Relaxed structures: Pnma MoO3(100) on R-3c LaAlO3(01-12)

2 cells of MoO3(100) on 1 of LaAlO3(01-12), with [01-1] along [01-1-1]; the film is strained by +2.5% and −3.1% in the plane and −0.3% along its normal. The learned potential PET-MAD placed the film on the substrate, for up to three pairs of terminations. DFT then relaxed up to 6 Å on each side of the interface, with the rest of the substrate held and the rest of the film rigid, and the same atoms of each slab alone.

The interface (10 Al, 10 La, 12 Mo and 66 O atoms), relaxed in r2SCAN+rVV10:
98
Lattice="5.3394 0 0 0 5.3496 0 0 0 53.76" pbc="T T F"
O 5.307 0.325 6.577
La 5.307 2.429 6.85
O 1.272 3.896 8.37
O 3.967 3.921 8.36
Al 5.299 5.266 8.37
O 1.316 1.389 8.611
O 3.975 1.41 8.613
Al 2.634 2.71 8.694
La 2.624 0.03 10.309
O 5.309 5.194 10.341
La 5.296 2.684 10.434
O 2.642 2.849 10.462
O 3.899 1.262 12.183
O 1.229 1.413 12.183
Al 5.309 0 12.289
Al 2.639 2.675 12.289
O 4.049 3.937 12.395
O 1.38 4.087 12.395
La 2.644 0 14.178
O 5.314 0.15 14.178
O 2.644 2.524 14.178
La 5.314 2.675 14.178
O 1.239 3.937 15.962
O 3.909 4.087 15.962
Al 5.319 0 16.068
Al 2.649 2.675 16.068
O 1.39 1.262 16.174
O 4.06 1.413 16.174
La 2.654 0 17.957
La 5.324 2.675 17.957
O 2.654 2.825 17.957
O 5.324 5.199 17.957
O 3.919 1.262 19.741
O 1.249 1.413 19.741
Al 2.66 2.672 19.83
Al 5.327 0.007 19.863
O 4.063 3.949 19.961
O 1.396 4.094 19.979
O 2.667 2.496 21.683
La 0.001 2.682 21.718
O 5.321 0.167 21.799
La 2.67 5.335 21.828
Al 2.666 2.66 23.457
O 1.325 3.945 23.516
O 3.976 3.978 23.518
Al 5.337 0.042 23.746
O 1.333 1.429 23.77
O 4.027 1.465 23.796
La 5.33 2.807 25.384
O 0.015 5.055 25.52
O 1.137 1.511 27.375
O 3.669 3.628 27.351
Mo 1.069 1.244 29.048
Mo 3.725 3.87 29.031
O 2.399 5.23 29.171
O 5.063 2.557 29.36
O 5.078 5.223 29.415
O 2.408 2.556 29.598
O 1.101 1.175 31.386
O 3.72 3.924 31.396
O 3.808 1.203 31.616
O 1.084 3.829 31.626
Mo 2.549 2.416 31.89
Mo 5.21 5.085 31.896
O 2.472 2.483 33.558
O 5.141 5.158 33.558
O 5.146 2.485 34.136
O 2.476 5.16 34.136
Mo 5.083 2.554 35.806
Mo 2.414 5.229 35.806
O 1.122 1.046 36.082
O 3.792 3.721 36.082
O 3.853 1.035 36.294
O 1.183 3.71 36.294
O 5.207 2.385 38.185
O 2.538 5.06 38.185
O 2.594 2.365 38.398
O 5.264 5.039 38.398
Mo 3.994 0.88 38.674
Mo 1.324 3.555 38.674
O 3.929 0.951 40.344
O 1.259 3.625 40.344
O 1.266 0.951 40.926
O 3.935 3.626 40.926
Mo 1.339 0.89 42.593
Mo 4.008 3.565 42.593
O 5.222 2.308 42.878
O 2.552 4.983 42.878
O 2.52 2.351 43.072
O 5.19 5.025 43.072
O 1.195 1.005 44.991
O 3.864 3.679 44.991
O 3.815 1.04 45.204
O 1.145 3.715 45.204
Mo 2.407 2.497 45.483
Mo 5.077 5.172 45.483
O 2.474 2.428 47.143
O 5.144 5.103 47.143

The strained slab of Pnma MoO3(100) alone (12 Mo and 36 O atoms), relaxed in r2SCAN+rVV10:
48
Lattice="5.3394 0 0 0 5.3496 0 0 0 33.6" pbc="T T F"
O 0.874 1.08 6.964
O 3.543 3.755 6.963
Mo 0.936 1.013 8.624
Mo 3.606 3.687 8.624
O 4.866 2.473 8.911
O 2.197 5.148 8.909
O 2.144 2.512 9.109
O 4.813 5.188 9.109
O 0.807 1.162 11.027
O 3.478 3.836 11.027
O 3.421 1.189 11.224
O 0.751 3.863 11.224
Mo 4.706 0.005 11.509
Mo 2.036 2.68 11.509
O 2.1 2.604 13.175
O 4.77 5.279 13.175
O 4.774 2.606 13.753
O 2.105 5.281 13.753
Mo 2.042 0 15.423
Mo 4.712 2.675 15.423
O 0.75 1.167 15.699
O 3.42 3.842 15.699
O 3.481 1.156 15.911
O 0.812 3.831 15.911
O 4.836 2.506 17.802
O 2.166 5.181 17.802
O 2.222 2.486 18.015
O 4.892 5.16 18.015
Mo 3.623 1.001 18.291
Mo 0.953 3.676 18.291
O 3.558 1.072 19.961
O 0.888 3.746 19.961
O 0.894 1.072 20.543
O 3.564 3.747 20.543
Mo 0.967 1.011 22.21
Mo 3.637 3.686 22.21
O 4.851 2.429 22.495
O 2.181 5.104 22.495
O 2.148 2.472 22.689
O 4.818 5.146 22.689
O 0.823 1.125 24.608
O 3.493 3.8 24.608
O 3.443 1.161 24.821
O 0.774 3.836 24.821
Mo 2.036 2.618 25.1
Mo 4.705 5.293 25.1
O 2.103 2.549 26.76
O 4.772 5.224 26.76
